Relaxed structures from a DFT study of these cases:
- an O vacancy with added H near the interface of amorphous Al2O3 on bixbyite In2O3(001)
- an O vacancy near the interface of amorphous Al2O3 on bixbyite In2O3(001)

They can include metastable forms and reference structures, such as a clean host or a free molecule. Learned potentials proposed many of the starting structures, and made any amorphous part.

A periodic cell (Al44In48O138), relaxed in r2SCAN:
230
Lattice="10.1571 0 0 0 10.1571 0 0 0 26.5713" pbc="T T T"
O 1.718 4.335 0.037
O 6.513 4.127 0.081
O 8.812 6.324 0.083
O 3.773 9.651 0.115
In 2.711 7.983 0.981
In 5.221 0.624 1.127
In 7.8 2.679 1.112
In 2.677 2.764 1.096
In 0.129 9.866 1.058
In 0.014 4.907 1.166
In 7.574 7.793 1.161
In 5.362 5.461 1.343
O 1.209 6.464 2.046
O 9.28 1.26 2.061
O 4.115 4.061 2.142
O 6.222 9.134 2.083
O 3.989 6.859 2.3
O 1.678 9.252 2.381
O 3.606 1.358 2.455
O 8.666 4.103 2.502
O 9.039 8.689 2.466
O 6.434 1.762 2.567
O 1.325 3.647 2.575
O 6.796 6.374 2.553
In 7.753 0.148 3.31
In 2.621 5.261 3.284
In 0.454 7.761 3.627
In 4.862 2.694 3.716
In 9.958 2.675 3.674
In 5.493 7.791 3.682
In 2.645 0.184 3.981
In 7.763 5.221 4.091
O 3.962 8.74 4.745
O 8.715 1.266 4.838
O 1.328 1.72 4.806
O 6.404 3.667 4.81
O 1.697 6.36 4.841
O 9.089 6.805 4.787
O 6.761 9.196 4.84
O 3.624 4.145 4.859
O 4.083 1.342 5.23
O 6.288 6.44 5.237
O 1.225 9.111 5.172
O 9.192 4.019 5.255
In 0.131 0.481 6.202
In 2.67 2.702 6.212
In 7.75 2.678 6.219
In 5.195 4.891 6.23
In 0.143 5.572 6.217
In 2.646 7.777 6.204
In 7.738 7.77 6.203
In 5.2 9.969 6.208
O 6.317 1.345 7.183
O 1.256 4.035 7.206
O 4.077 6.43 7.197
O 9.175 9.097 7.174
O 8.715 6.338 7.55
O 3.634 9.19 7.54
O 1.712 1.256 7.559
O 9.098 1.703 7.623
O 6.779 4.109 7.556
O 1.329 6.8 7.637
O 6.399 8.73 7.62
O 4.011 3.645 7.656
In 7.75 0.133 8.391
In 2.676 5.225 8.425
In 0.499 2.663 8.741
In 4.864 7.767 8.745
In 9.931 7.754 8.748
In 5.566 2.689 8.767
In 2.675 0.145 9.094
In 7.771 5.206 9.085
O 6.801 1.24 9.942
O 4.031 1.712 9.939
O 9.131 3.63 9.855
O 6.412 6.789 9.868
O 1.318 8.723 9.879
O 1.736 4.091 9.997
O 3.643 6.329 9.993
O 8.697 9.17 9.961
O 6.385 4.015 10.342
O 9.19 6.397 10.347
O 4.084 9.115 10.326
O 1.256 1.331 10.362
In 5.229 0.488 11.291
In 7.839 2.631 11.251
In 2.693 2.654 11.332
In 0.18 4.853 11.268
In 5.261 5.572 11.286
In 7.724 7.726 11.294
In 2.654 7.766 11.266
In 0.111 9.935 11.28
O 4.146 4.028 12.24
O 6.271 9.086 12.278
O 9.241 1.289 12.412
O 1.227 6.373 12.381
O 8.866 4.011 12.614
O 6.498 1.742 12.655
O 6.767 6.309 12.71
O 3.997 6.907 12.738
O 9.078 8.671 12.689
O 1.638 9.103 12.662
O 1.471 3.614 12.839
O 3.663 1.278 12.851
In 2.761 5.278 13.433
In 7.717 0.035 13.455
In 4.98 2.74 13.769
In 10.121 2.631 13.905
In 0.352 7.64 13.851
In 5.435 7.84 13.908
In 7.972 5.176 14.06
In 2.572 10.137 14.161
O 4.132 4.524 14.917
O 6.702 3.653 14.952
O 8.884 6.808 14.988
O 6.976 8.885 14.957
O 8.755 1.077 15.172
O 5.812 1.32 15.236
O 1.292 1.357 15.182
O 4.111 9.22 15.198
O 2.039 6.26 15.299
O 9.355 3.988 15.378
O 6.142 6.39 15.52
O 1.062 8.836 15.475
Al 7.34 2.089 15.654
Al 7.517 7.523 15.87
Al 10.147 0.14 16.05
Al 5.821 4.732 16.119
Al 4.838 0.285 16.259
Al 3.07 4.967 16.313
O 1.669 3.854 16.474
Al 0.063 4.698 16.736
Al 1.652 7.381 16.737
Al 1.939 2.069 16.914
O 3.668 1.493 16.978
O 4.566 4.125 17.246
O 7.301 4.783 17.301
O 0.148 6.445 17.324
O 9.422 9.154 17.28
O 7.355 2.078 17.396
O 0.612 1.039 17.523
O 5.905 9.82 17.531
O 2.955 6.228 17.599
O 7.474 7.482 17.664
O 1.804 8.584 18.113
O 9.706 3.789 18.278
Al 9.216 7.6 18.293
Al 4.093 2.853 18.407
Al 7.946 3.429 18.397
Al 6.79 0.862 18.586
O 2.302 2.75 18.648
Al 7.154 5.924 18.645
Al 0.496 9.768 18.565
Al 5.873 8.497 18.823
Al 3.028 5.731 19.275
O 5.353 1.82 19.367
Al 0.927 3.547 19.412
O 5.777 6.742 19.405
O 4.345 9.293 19.489
O 8.614 6.387 19.603
O 7.99 1.922 19.722
O 6.867 4.241 19.663
Al 2.656 8.763 19.694
O 9.643 8.751 19.684
O 7.037 9.584 19.706
O 4.061 4.301 19.771
O 1.619 0.27 19.905
O 1.495 5.097 19.94
O 2.655 7.13 20.318
Al 4.684 0.49 20.71
Al 6.571 2.678 20.806
Al 8.405 9.286 20.804
O 0.367 2.81 20.947
Al 5.757 5.379 20.859
O 1.786 9.541 21.121
Al 9.01 1.991 21.204
O 3.457 1.736 21.374
Al 3.812 3.501 21.379
Al 8.598 6.408 21.386
Al 1.786 6.008 21.593
O 6.071 1.113 21.678
O 4.476 6.143 21.692
O 9.159 0.363 21.842
O 5.488 3.732 21.794
O 7.215 5.538 21.926
O 7.904 8.034 21.907
O 7.919 2.998 22.039
O 4.194 9.385 21.986
O 10.142 5.84 22.145
O 2.44 4.237 22.193
Al 4.053 7.646 22.4
Al 1.336 2.887 22.46
Al 2.928 0.336 22.708
O 2.393 7.157 22.913
O 1.348 1.228 22.977
Al 7.027 4.129 23.183
Al 0.021 0.093 23.354
Al 5.813 1.122 23.442
Al 6.973 8.15 23.482
O 5.274 7.656 23.728
Al 9.985 5.095 23.791
O 4.109 1.123 23.903
O 0.051 8.595 23.908
O 0.631 3.508 23.958
O 6.913 9.907 23.991
O 6.287 2.662 24.151
O 2.489 9.544 24.228
O 8.423 4.63 24.291
O 6.082 5.165 24.345
O 7.999 7.207 24.518
Al 1.751 7.963 24.459
O 9.384 1.062 24.668
O 0.801 6.182 24.793
Al 4.874 6.373 24.941
O 3.952 4.718 25.226
Al 7.915 0.303 25.367
Al 3.203 0.635 25.433
Al 0.268 2.403 25.377
Al 5.29 3.465 25.414
Al 9.508 7.709 25.431
Al 2.346 5.401 25.453
Al 7.456 5.657 25.467
O 3.15 7.018 25.532
O 1.629 1.453 26.112
O 4.276 2.163 26.288
O 6.021 6.731 26.339
O 0.938 8.319 26.275
O 8.603 9.1 26.282
O 6.949 1.129 26.506
O 9.455 3.234 26.536
